Relaxed structures from a DFT study of S on As's site at the As core of the 90° Shockley partial in GaAs (F-43m)

They can include metastable forms and reference structures, such as a clean host or a free molecule. Learned potentials proposed many of the starting structures, and made any amorphous part.

The defect in the dipole's cell (As287Ga288S, charge -3), relaxed in r2SCAN:
576
Lattice="19.6274 -19.6999 0.0151 21.968 19.6999 -0.0305 0 0 16.0337" pbc="T T T"
As 20.437 -16.826 0.022
Ga 22.725 -15.998 0.019
As 15.694 -13.519 0.015
As 22.624 -13.541 0.014
Ga 18.008 -12.703 0.016
Ga 24.904 -12.679 0.005
As 10.981 -10.259 0.02
As 17.969 -10.243 0.013
As 24.868 -10.241 0.004
Ga 20.287 -9.429 0.011
As 20.314 -6.972 0.011
As 27.17 -7.004 0.001
Ga 29.469 -6.21 0.012
Ga 8.591 -6.123 0.02
Ga 15.694 -6.135 0.005
Ga 22.632 -6.149 0.009
As 29.459 -3.786 0.015
As 8.498 -3.664 0.023
As 15.819 -3.679 0.001
As 22.748 -3.694 0.007
As 36.199 -3.732 0.008
Ga 3.811 -2.872 0.021
Ga 18.18 -2.862 0.01
Ga 25.074 -2.866 0.009
As 18.526 -0.418 0.011
Ga 1.13 0.415 0.036
Ga 20.857 0.418 0.008
As 28.242 2.78 -0.009
As 21.151 2.87 0.006
As 35.473 2.873 -0.005
As 14.359 3.01 -0.004
Ga 23.498 3.688 0.013
Ga 37.777 3.72 -0.012
Ga 16.641 3.766 0.005
As 30.632 6.045 0.016
As 23.593 6.149 0.004
As 16.708 6.202 0.004
Ga 25.933 6.948 0.011
Ga 32.951 6.946 0
Ga 19.005 7.004 -0.001
As 12.127 9.433 -0.012
As 25.953 9.417 0.001
As 19.019 9.452 -0.001
Ga 14.423 10.234 0.006
Ga 28.28 10.236 0.007
Ga 21.32 10.268 -0.005
As 14.39 12.669 0.025
As 21.276 12.723 -0.009
As 28.246 12.707 -0.005
Ga 16.665 13.519 -0.006
Ga 23.581 13.539 -0.009
As 23.474 15.995 -0.015
Ga 18.834 16.821 -0.017
Ga 31.729 -2.96 0.069
S 31.598 -0.609 0.106
As 3.467 -0.418 0.089
Ga 27.982 0.304 0.063
Ga 7.912 0.399 0.065
Ga 30.666 3.531 0.051
Ga 13.876 0.63 0.278
Ga 11.637 0.619 1.312
Ga 12.169 -6.052 1.948
As 12.23 -3.568 1.857
As 10.97 2.942 1.902
Ga 8.708 7.03 1.95
As 16.987 -16.81 2.026
Ga 19.286 -15.987 2.027
As 19.173 -13.532 2.021
As 26.051 -13.499 1.994
Ga 14.505 -12.71 2.024
Ga 21.475 -12.715 2.017
As 21.432 -10.262 2.014
As 14.48 -10.235 2.014
As 28.307 -10.24 1.991
Ga 30.613 -9.459 2.003
Ga 9.816 -9.403 2.03
Ga 16.808 -9.415 2.021
Ga 23.732 -9.434 2.013
As 16.837 -6.95 2.025
As 23.748 -6.99 2.013
As 30.59 -7.033 2.014
As 9.823 -6.906 2.019
Ga 26.051 -6.178 2.01
Ga 32.868 -6.2 2.033
Ga 19.173 -6.142 2.019
As 5.024 -3.679 2.033
As 19.296 -3.684 2.024
As 26.124 -3.745 2.013
Ga 21.639 -2.855 2.014
Ga 28.406 -2.895 2.039
Ga 35.065 -2.89 2.014
Ga 14.671 -2.805 1.984
As 21.98 -0.41 2.005
As 34.835 -0.439 1.971
Ga 17.487 0.418 2.036
Ga 24.366 0.395 1.978
Ga 39.297 0.435 1.991
As 31.937 2.705 2.02
As 4.244 2.873 2.009
As 17.717 2.877 2.007
As 24.669 2.851 1.998
Ga 27.072 3.613 2.016
Ga 20.026 3.701 2.009
Ga 34.232 3.656 2.008
Ga 6.496 3.76 1.967
Ga 13.212 3.833 1.973
As 27.11 6.1 2.001
As 34.157 6.132 2
As 20.13 6.16 2.003
As 13.27 6.252 2.001
Ga 29.464 6.894 2.026
Ga 15.572 7.01 2.007
Ga 22.446 6.98 2.005
As 15.572 9.446 2.011
As 22.473 9.441 2.001
As 29.471 9.397 2.005
Ga 17.864 10.263 2.001
Ga 24.792 10.259 2.001
As 17.82 12.71 1.998
As 24.76 12.723 1.998
Ga 20.108 13.537 1.994
Ga 27.079 13.557 2.002
As 19.998 15.989 1.987
Ga 22.28 16.817 1.986
As 21.982 19.276 1.994
As 32.82 -3.765 2.08
Ga 7.341 -2.795 2.07
As 28.981 -0.557 2.087
As 15.198 -0.395 2.063
Ga 32.467 0.234 2.132
Ga 4.659 0.423 2.078
As 7.04 -0.339 2.212
As 11.748 -0.359 3.637
Ga 11.182 -2.749 3.918
Ga 9.86 3.813 3.931
As 9.85 6.245 3.945
As 20.444 -16.823 4.032
Ga 22.733 -15.994 4.031
As 15.696 -13.527 4.026
As 22.623 -13.542 4.022
Ga 18.008 -12.709 4.026
Ga 24.913 -12.712 4.014
As 10.98 -10.272 4.028
As 17.972 -10.25 4.021
As 24.867 -10.268 4.013
Ga 27.162 -9.452 4.002
Ga 13.298 -9.391 4.011
Ga 20.288 -9.434 4.019
As 20.317 -6.979 4.018
As 27.157 -7.025 4.013
As 13.314 -6.899 3.988
Ga 29.454 -6.243 4.024
Ga 15.668 -6.106 4.026
Ga 22.631 -6.149 4.017
Ga 8.667 -6.011 4.029
As 29.45 -3.844 4.027
As 22.745 -3.699 4.017
As 36.216 -3.729 4.009
As 15.761 -3.639 4.035
As 8.694 -3.5 4.036
Ga 3.782 -2.883 4.025
Ga 25.065 -2.873 4.021
Ga 18.144 -2.845 4.023
As 3.453 -0.425 4.029
As 25.398 -0.438 4.012
As 38.223 -0.411 4.001
Ga 27.787 0.259 4.039
Ga 1.134 0.419 4.015
Ga 14.046 0.402 4.05
Ga 20.853 0.418 4.024
Ga 35.897 0.423 3.972
As 28.206 2.743 4.019
As 14.285 2.878 3.959
As 21.161 2.87 4.006
As 35.463 2.868 4.012
As 7.578 3.002 3.997
Ga 30.656 3.443 4.042
Ga 16.581 3.695 4.003
Ga 23.51 3.683 3.998
Ga 37.768 3.713 4.005
As 30.633 5.992 4.018
As 16.681 6.153 4.007
As 23.606 6.152 4
Ga 32.942 6.926 4.006
Ga 12.139 7.04 4.001
Ga 18.983 6.973 4.005
Ga 25.946 6.961 3.996
As 19.006 9.427 4.001
As 25.975 9.438 3.998
As 12.126 9.466 4.003
Ga 14.424 10.259 4.01
Ga 21.308 10.253 4.003
Ga 28.309 10.273 4.001
As 14.391 12.693 4.017
As 21.266 12.709 3.999
As 28.306 12.766 3.998
Ga 16.67 13.527 4
Ga 23.569 13.528 3.999
As 23.453 15.984 3.994
Ga 18.846 16.827 3.993
Ga 31.676 -2.906 4.075
As 31.292 -0.514 4.118
As 18.501 -0.401 4.079
Ga 8.074 0.613 4.299
Ga 10.311 0.607 5.336
As 10.945 2.931 5.911
As 16.978 -16.82 6.044
Ga 19.28 -15.994 6.04
As 19.17 -13.536 6.033
As 26.048 -13.5 6.031
Ga 14.497 -12.714 6.025
Ga 21.474 -12.718 6.029
As 21.431 -10.262 6.025
As 14.476 -10.241 6.011
As 28.309 -10.249 6.003
Ga 30.609 -9.454 6.024
Ga 9.813 -9.408 6.027
Ga 16.805 -9.426 6.021
Ga 23.732 -9.431 6.015
As 16.838 -6.966 6.016
As 23.751 -6.985 6.021
As 30.597 -7.033 6.027
As 9.82 -6.912 6.031
Ga 19.17 -6.152 6.019
Ga 26.056 -6.169 6.016
Ga 32.879 -6.21 6.042
Ga 12.163 -6.056 6.011
As 32.83 -3.786 6.048
As 4.998 -3.71 6.02
As 19.29 -3.697 6.016
As 26.14 -3.733 6.027
As 12.216 -3.566 6.01
Ga 21.627 -2.867 6.015
Ga 28.425 -2.862 6.012
Ga 35.066 -2.894 6.003
Ga 7.301 -2.816 6.019
As 28.935 -0.506 6.041
As 21.949 -0.421 6.018
As 34.836 -0.444 5.96
Ga 24.276 0.412 5.991
Ga 39.318 0.425 6.009
As 4.238 2.876 6.024
As 17.695 2.873 6.013
As 24.642 2.861 6.005
Ga 34.221 3.648 6.028
Ga 13.236 3.727 5.972
Ga 20.02 3.688 6.006
Ga 27.031 3.651 5.984
Ga 6.501 3.76 6.026
As 27.093 6.125 6.002
As 34.151 6.126 6.011
As 13.259 6.176 5.988
As 20.126 6.151 6.008
Ga 29.45 6.904 5.997
Ga 8.711 7.016 5.966
Ga 15.553 6.989 6.006
Ga 22.445 6.967 6.003
As 15.563 9.434 6.01
As 22.469 9.429 6.004
As 29.466 9.403 6.002
Ga 17.861 10.247 6.004
Ga 24.789 10.244 6.001
As 17.822 12.693 5.998
As 24.749 12.706 6
Ga 20.108 13.533 6.004
Ga 27.066 13.532 5.996
As 20.003 15.987 6
Ga 22.287 16.821 6.004
As 22.026 19.285 6.013
Ga 14.625 -2.777 6.062
As 6.755 -0.404 6.102
Ga 32.443 0.283 6.135
Ga 4.475 0.411 6.068
Ga 17.31 0.427 6.076
As 31.911 2.743 6.092
As 14.916 -0.326 6.202
As 10.201 -0.386 7.643
Ga 10.806 -2.776 7.918
Ga 27.667 0.34 7.882
Ga 9.876 3.779 7.93
As 20.443 -16.828 8.045
Ga 22.729 -15.996 8.04
As 15.677 -13.537 8.034
As 22.628 -13.539 8.033
Ga 17.995 -12.714 8.036
Ga 24.907 -12.675 8.023
As 10.972 -10.272 8.037
As 17.96 -10.253 8.031
As 24.874 -10.235 8.021
Ga 13.3 -9.426 8.018
Ga 20.279 -9.436 8.028
Ga 27.177 -9.429 8.006
As 20.304 -6.979 8.029
As 27.187 -6.992 8.016
As 13.34 -6.949 7.995
Ga 22.62 -6.154 8.024
Ga 29.491 -6.194 8.028
Ga 8.589 -6.124 8.035
Ga 15.686 -6.141 8.023
As 29.522 -3.761 8.013
As 36.208 -3.769 7.997
As 8.497 -3.665 8.039
As 15.811 -3.684 8.018
As 22.722 -3.702 8.028
Ga 3.811 -2.876 8.041
Ga 18.169 -2.866 8.024
Ga 25.04 -2.87 8.01
As 18.512 -0.421 8.023
As 25.317 -0.426 8.015
As 38.225 -0.432 8.012
Ga 20.836 0.421 8.008
Ga 35.9 0.362 7.965
As 28.14 2.796 8.002
As 35.445 2.813 8.023
As 7.635 2.88 8.005
As 21.147 2.87 8.016
As 14.362 3.009 8.01
Ga 30.561 3.546 8.032
Ga 23.493 3.689 8.007
Ga 37.745 3.701 8.02
Ga 16.644 3.766 8.017
As 30.598 6.054 8.017
As 9.844 6.212 7.963
As 16.709 6.205 8.014
As 23.592 6.15 8.012
Ga 32.928 6.927 8.008
Ga 12.141 6.995 7.99
Ga 19.008 7.001 8.013
Ga 25.931 6.952 8.009
As 12.131 9.423 7.995
As 19.018 9.449 8.013
As 25.951 9.419 8.01
Ga 14.423 10.239 8.018
Ga 28.282 10.228 8.01
Ga 21.321 10.262 8.01
As 14.386 12.674 8.034
As 21.276 12.717 8.008
As 28.247 12.702 8.006
Ga 16.67 13.495 8.001
Ga 23.581 13.533 8.008
As 23.475 15.989 8.007
Ga 18.834 16.806 8.004
Ga 31.819 -2.998 8.125
As 3.474 -0.421 8.117
Ga 1.141 0.414 8.075
Ga 7.912 0.398 8.082
Ga 13.882 0.628 8.291
As 32.324 -0.619 8.5
Ga 11.641 0.616 9.326
As 34.626 -0.575 9.822
As 12.228 -3.569 9.874
As 28.652 -0.468 9.94
As 10.972 2.939 9.917
As 16.986 -16.823 10.041
Ga 19.285 -15.99 10.045
As 19.17 -13.536 10.037
As 26.049 -13.505 10.01
Ga 14.459 -12.758 10.036
Ga 21.474 -12.715 10.033
As 14.456 -10.27 10.03
As 21.433 -10.261 10.029
As 28.303 -10.255 10.005
Ga 30.613 -9.499 10.012
Ga 9.812 -9.403 10.043
Ga 16.788 -9.438 10.036
Ga 23.734 -9.43 10.027
As 30.597 -7.081 10.014
As 16.822 -6.968 10.042
As 23.754 -6.982 10.025
As 9.821 -6.907 10.034
Ga 19.157 -6.154 10.035
Ga 26.061 -6.168 10.016
Ga 12.166 -6.054 9.964
As 19.274 -3.694 10.043
As 26.137 -3.719 10.012
Ga 35.082 -2.973 10.008
Ga 21.61 -2.862 10.031
Ga 28.447 -2.925 10.01
Ga 14.669 -2.806 10.002
As 21.892 -0.411 10.042
Ga 24.23 0.423 10.012
Ga 39.278 0.419 10.025
As 4.248 2.869 10.027
As 17.719 2.878 10.023
As 24.625 2.865 10.022
Ga 34.141 3.541 10.012
Ga 20.03 3.7 10.027
Ga 27.013 3.654 10.013
Ga 6.498 3.756 9.984
Ga 13.216 3.83 9.988
As 27.087 6.127 10.022
As 34.094 6.054 10.01
As 13.272 6.248 10.016
As 20.131 6.16 10.021
Ga 29.443 6.909 10.032
Ga 8.706 7.018 9.965
Ga 15.574 7.006 10.02
Ga 22.449 6.977 10.021
As 15.572 9.443 10.024
As 22.474 9.438 10.018
As 29.464 9.406 10.021
Ga 17.865 10.258 10.02
Ga 24.794 10.254 10.018
As 17.819 12.703 10.017
As 24.761 12.718 10.016
Ga 20.107 13.527 10.014
Ga 27.081 13.55 10.017
As 19.997 15.978 10.008
Ga 22.279 16.811 10.008
As 21.971 19.27 10.025
Ga 32.878 -6.279 10.087
As 32.84 -3.861 10.146
As 5.027 -3.684 10.05
Ga 7.343 -2.797 10.087
As 15.199 -0.395 10.082
Ga 4.666 0.42 10.1
Ga 17.489 0.419 10.055
As 31.69 2.731 10.086
As 7.046 -0.341 10.231
Ga 30.941 0.347 10.253
As 11.75 -0.359 11.654
Ga 11.183 -2.749 11.935
Ga 35.701 0.389 11.922
Ga 9.861 3.807 11.948
As 20.449 -16.828 12.044
Ga 22.736 -15.997 12.046
As 15.675 -13.548 12.036
As 22.621 -13.546 12.037
Ga 17.994 -12.722 12.038
Ga 24.91 -12.72 12.029
As 10.975 -10.273 12.042
As 17.963 -10.261 12.035
As 24.86 -10.276 12.028
Ga 27.155 -9.474 12.015
Ga 13.294 -9.395 12.025
Ga 20.281 -9.441 12.033
As 20.312 -6.984 12.032
As 27.142 -7.046 12.02
As 13.311 -6.903 12.004
Ga 29.452 -6.331 12.014
Ga 22.626 -6.153 12.028
Ga 15.664 -6.11 12.044
Ga 8.668 -6.011 12.046
As 29.429 -3.928 11.997
As 22.734 -3.7 12.026
As 36.209 -3.741 12.037
Ga 3.784 -2.887 12.042
Ga 25.052 -2.878 12.016
Ga 18.137 -2.847 12.046
As 3.454 -0.428 12.046
As 25.313 -0.426 12.019
As 38.098 -0.426 11.98
Ga 1.135 0.414 12.033
Ga 27.633 0.365 11.957
As 28.145 2.802 12.041
As 35.422 2.843 12.006
As 14.286 2.878 11.978
As 21.154 2.873 12.036
As 7.579 2.998 12.013
Ga 16.584 3.694 12.021
Ga 23.499 3.695 12.034
Ga 37.75 3.69 12.001
As 9.849 6.237 11.961
As 16.682 6.151 12.023
As 23.601 6.159 12.028
Ga 32.936 6.927 12.018
Ga 12.14 7.027 12.019
Ga 18.984 6.973 12.025
Ga 25.942 6.966 12.031
As 19.005 9.428 12.023
As 25.973 9.441 12.024
As 12.127 9.45 12.021
Ga 14.432 10.222 12.04
Ga 21.309 10.25 12.022
Ga 28.307 10.275 12.024
As 21.266 12.706 12.019
As 28.306 12.766 12.017
Ga 16.67 13.512 12.026
Ga 23.57 13.524 12.017
As 23.455 15.98 12.012
Ga 18.836 16.822 12.006
As 15.756 -3.642 12.055
As 8.695 -3.501 12.053
Ga 31.649 -3.051 12.134
As 18.484 -0.401 12.113
Ga 14.048 0.403 12.07
Ga 20.828 0.423 12.077
Ga 30.573 3.563 12.096
As 30.6 6.063 12.065
As 14.403 12.649 12.064
Ga 8.079 0.61 12.317
As 31.109 -0.657 12.548
Ga 10.314 0.606 13.354
As 28.879 -0.621 13.796
As 10.946 2.93 13.93
As 16.975 -16.82 14.038
Ga 19.28 -15.997 14.044
As 19.166 -13.539 14.044
As 26.046 -13.503 14.047
Ga 14.504 -12.71 14.04
Ga 21.471 -12.721 14.042
As 21.428 -10.266 14.039
As 28.305 -10.256 14.019
As 14.479 -10.238 14.026
Ga 30.607 -9.469 14.04
Ga 9.815 -9.405 14.047
Ga 16.808 -9.425 14.037
Ga 23.729 -9.439 14.03
As 16.841 -6.964 14.032
As 23.743 -6.992 14.033
As 30.585 -7.047 14.046
As 9.821 -6.91 14.048
Ga 19.174 -6.15 14.036
Ga 26.05 -6.192 14.027
Ga 12.164 -6.054 14.028
As 26.106 -3.75 14.025
As 5 -3.71 14.038
As 19.297 -3.695 14.033
As 12.216 -3.565 14.028
Ga 28.415 -3.022 13.988
Ga 21.636 -2.864 14.037
Ga 35.054 -2.918 14.036
Ga 7.303 -2.817 14.036
As 34.79 -0.46 14.008
Ga 39.262 0.421 13.987
As 4.239 2.874 14.039
As 17.693 2.874 14.036
As 24.64 2.865 14.043
Ga 13.235 3.727 13.992
Ga 20.017 3.691 14.035
Ga 34.238 3.671 14.035
Ga 6.501 3.758 14.042
As 27.094 6.122 14.041
As 34.153 6.141 14.022
As 13.258 6.176 14.011
As 20.124 6.153 14.031
Ga 8.71 7.01 13.982
Ga 15.556 6.977 14.028
Ga 22.442 6.971 14.031
As 15.57 9.418 14.04
As 22.469 9.432 14.027
As 29.462 9.418 14.036
Ga 24.789 10.245 14.027
Ga 17.861 10.251 14.028
As 17.821 12.7 14.028
As 24.751 12.707 14.02
Ga 20.108 13.537 14.021
Ga 27.067 13.533 14.015
As 19.999 15.994 14.014
Ga 22.284 16.824 14.016
As 21.991 19.285 14.008
Ga 32.874 -6.25 14.074
As 32.826 -3.815 14.104
Ga 14.625 -2.776 14.082
As 6.757 -0.404 14.118
As 21.972 -0.419 14.053
Ga 4.479 0.41 14.081
Ga 17.304 0.428 14.107
Ga 24.308 0.417 14.06
As 31.926 2.767 14.088
Ga 27.024 3.645 14.055
Ga 29.443 6.928 14.06
As 14.911 -0.325 14.226
Ga 32.495 0.343 14.243
As 10.2 -0.386 15.661
Ga 10.806 -2.776 15.936
Ga 9.875 3.782 15.948
Ga 13.311 -9.416 16.034
Ga 27.17 -9.438 16.023
As 13.346 -6.941 16.011
As 25.521 -0.438 15.989
As 38.209 -0.416 16.013
Ga 35.892 0.429 16.003
As 7.634 2.882 16.023
As 9.842 6.215 15.982
Ga 12.138 7.003 16.012
